Relaxed surfaces of HfSiO4 (I41/amd)

Miller indices refer to the conventional cell with roughly a = 6.6 Å, c = 6.0 Å. A slab's termination, or an adsorbate's site, needn't be the most stable one. Unless it was free, the lattice is the bulk crystal's, which may come from another functional.

A (100) slab with H2O added as an adsorbate (2 H, 6 Hf, 25 O and 6 Si atoms), relaxed in r2SCAN with the first 12 atoms held:
39
Lattice="5.9715 0 0 0 6.582 0 0 0 24.0123" pbc="T T F"
O 0.495 1.647 6.297
O 5.467 4.936 6.297
O 4.105 0.461 7.341
Si 5.252 1.647 7.347
O 4.104 2.831 7.341
O 1.857 3.753 7.341
Si 0.71 4.937 7.347
O 1.857 6.122 7.34
Hf 2.167 1.646 7.519
Hf 3.794 4.938 7.52
O 0.257 1.646 8.697
O 5.705 4.938 8.697
O 2.621 1.644 9.547
O 3.342 4.939 9.542
O 1.176 3.718 10.745
Si 2.243 4.937 10.744
O 4.778 0.425 10.766
Hf 0.704 1.647 10.757
Si 3.706 1.647 10.767
O 4.779 2.867 10.76
Hf 5.26 4.937 10.754
O 1.177 6.158 10.753
O 2.615 1.654 11.972
O 3.324 4.93 11.961
O 0.275 1.655 12.821
O 5.694 4.927 12.819
Hf 2.155 1.639 14.034
Hf 3.756 4.942 13.97
O 4.09 0.445 14.056
Si 5.207 1.643 14.106
O 4.084 2.841 14.104
O 1.823 3.752 14.222
Si 0.674 4.935 14.179
O 1.819 6.121 14.194
O 0.359 1.642 15.244
O 5.421 4.936 15.227
O 2.616 1.618 16.273
H 1.686 1.784 16.531
H 3.193 2.285 16.657

A (100) slab with H2O added as an adsorbate (2 H, 6 Hf, 25 O and 6 Si atoms), relaxed in r2SCAN with the first 12 atoms held:
39
Lattice="5.9715 0 0 0 6.582 0 0 0 24.0123" pbc="T T F"
O 0.495 1.647 6.297
O 5.467 4.936 6.297
O 4.105 0.461 7.341
Si 5.252 1.647 7.347
O 4.104 2.831 7.341
O 1.857 3.753 7.341
Si 0.71 4.937 7.347
O 1.857 6.122 7.34
Hf 2.167 1.646 7.519
Hf 3.794 4.938 7.52
O 0.257 1.646 8.697
O 5.705 4.938 8.697
O 2.622 1.65 9.543
O 3.339 4.935 9.541
O 4.796 0.427 10.735
Si 3.732 1.647 10.734
O 4.798 2.866 10.743
Hf 0.712 1.644 10.752
O 1.181 3.721 10.786
Si 2.264 4.936 10.773
Hf 5.248 4.939 10.761
O 1.182 6.153 10.775
O 2.667 1.642 11.96
O 3.364 4.938 11.963
O 0.29 1.627 12.81
O 5.651 4.959 12.878
O 1.906 3.716 13.926
O 1.893 6.162 13.928
Hf 2.269 1.639 13.961
Si 0.858 4.935 13.975
Hf 3.773 4.917 14.128
Si 5.335 1.631 14.173
O 4.196 2.818 14.201
O 4.209 0.432 14.261
O 0.599 1.681 15.216
O 5.829 4.905 15.294
H 0.094 4.357 16.048
O 3.165 4.856 16.025
H 3.592 5.33 16.74

A (100) slab with NH3 added as an adsorbate (3 H, 6 Hf, 1 N, 24 O and 6 Si atoms), relaxed in r2SCAN with the first 12 atoms held:
40
Lattice="5.9715 0 0 0 6.582 0 0 0 24.0123" pbc="T T F"
O 0.495 1.647 6.297
O 5.467 4.936 6.297
O 4.105 0.461 7.341
Si 5.252 1.647 7.347
O 4.104 2.831 7.341
O 1.857 3.753 7.341
Si 0.71 4.937 7.347
O 1.857 6.122 7.34
Hf 2.167 1.646 7.519
Hf 3.794 4.938 7.52
O 0.257 1.646 8.697
O 5.705 4.938 8.697
O 2.62 1.642 9.541
O 3.339 4.941 9.54
O 4.799 0.429 10.739
Si 3.731 1.646 10.73
O 4.795 2.866 10.734
Hf 0.709 1.649 10.753
O 1.186 3.719 10.78
Si 2.266 4.939 10.774
Hf 5.248 4.935 10.763
O 1.181 6.154 10.783
O 2.667 1.646 11.956
O 3.37 4.94 11.96
O 0.272 1.652 12.819
O 5.656 4.925 12.874
O 1.913 3.712 13.906
O 1.906 6.167 13.888
Hf 2.265 1.643 13.951
Si 0.873 4.937 13.965
Hf 3.773 4.942 14.139
Si 5.334 1.648 14.196
O 4.195 0.453 14.266
O 4.19 2.837 14.272
O 0.613 1.647 15.224
O 5.824 4.945 15.253
N 3.087 4.945 16.128
H 0.148 4.986 16.165
H 3.116 4.111 16.701
H 3.18 5.739 16.748

A (100) slab with NH3 added as an adsorbate (3 H, 6 Hf, 1 N, 24 O and 6 Si atoms), relaxed in r2SCAN with the first 12 atoms held:
40
Lattice="5.9715 0 0 0 6.582 0 0 0 24.0123" pbc="T T F"
O 0.495 1.647 6.297
O 5.467 4.936 6.297
O 4.105 0.461 7.341
Si 5.252 1.647 7.347
O 4.104 2.831 7.341
O 1.857 3.753 7.341
Si 0.71 4.937 7.347
O 1.857 6.122 7.34
Hf 2.167 1.646 7.519
Hf 3.794 4.938 7.52
O 0.257 1.646 8.697
O 5.705 4.938 8.697
O 2.618 1.646 9.543
O 3.339 4.938 9.547
O 4.787 0.428 10.748
Si 3.719 1.646 10.741
O 4.786 2.865 10.747
Hf 0.701 1.646 10.754
O 1.185 3.715 10.764
Si 2.258 4.937 10.772
Hf 5.255 4.937 10.755
O 1.185 6.159 10.765
O 2.642 1.647 11.962
O 3.35 4.937 11.975
O 0.263 1.647 12.828
O 5.69 4.936 12.809
Hf 2.211 1.646 13.964
O 1.881 3.735 14.065
Si 0.764 4.937 14.085
Hf 3.826 4.937 14.055
O 1.879 6.14 14.062
O 4.145 0.464 14.241
Si 5.297 1.646 14.195
O 4.145 2.828 14.242
O 0.553 1.646 15.242
O 5.625 4.938 15.236
N 3.232 4.946 16.33
H 2.251 4.992 16.584
H 3.646 4.115 16.737
H 3.727 5.733 16.736

A (100) slab (6 Hf, 24 O and 6 Si atoms), relaxed in r2SCAN with the first 12 atoms held:
36
Lattice="5.9715 0 0 0 6.582 0 0 0 24.0123" pbc="T T F"
O 0.495 1.647 6.297
O 5.467 4.936 6.297
O 4.105 0.461 7.341
Si 5.252 1.647 7.347
O 4.104 2.831 7.341
O 1.857 3.753 7.341
Si 0.71 4.937 7.347
O 1.857 6.122 7.34
Hf 2.167 1.646 7.519
Hf 3.794 4.938 7.52
O 0.257 1.646 8.697
O 5.705 4.938 8.697
O 2.62 1.646 9.545
O 3.341 4.938 9.545
O 4.779 0.425 10.757
Hf 0.699 1.646 10.756
Si 3.71 1.646 10.756
O 4.779 2.868 10.757
O 1.183 3.716 10.756
Si 2.252 4.937 10.756
Hf 5.263 4.937 10.755
O 1.183 6.158 10.756
O 2.619 1.646 11.967
O 3.343 4.937 11.967
O 0.258 1.647 12.816
O 5.705 4.937 12.814
Hf 2.168 1.646 13.991
Hf 3.795 4.937 13.991
O 4.106 0.461 14.17
Si 5.253 1.646 14.165
O 4.105 2.831 14.171
O 1.858 3.753 14.17
Si 0.711 4.937 14.164
O 1.858 6.122 14.17
O 0.496 1.647 15.216
O 5.468 4.937 15.214
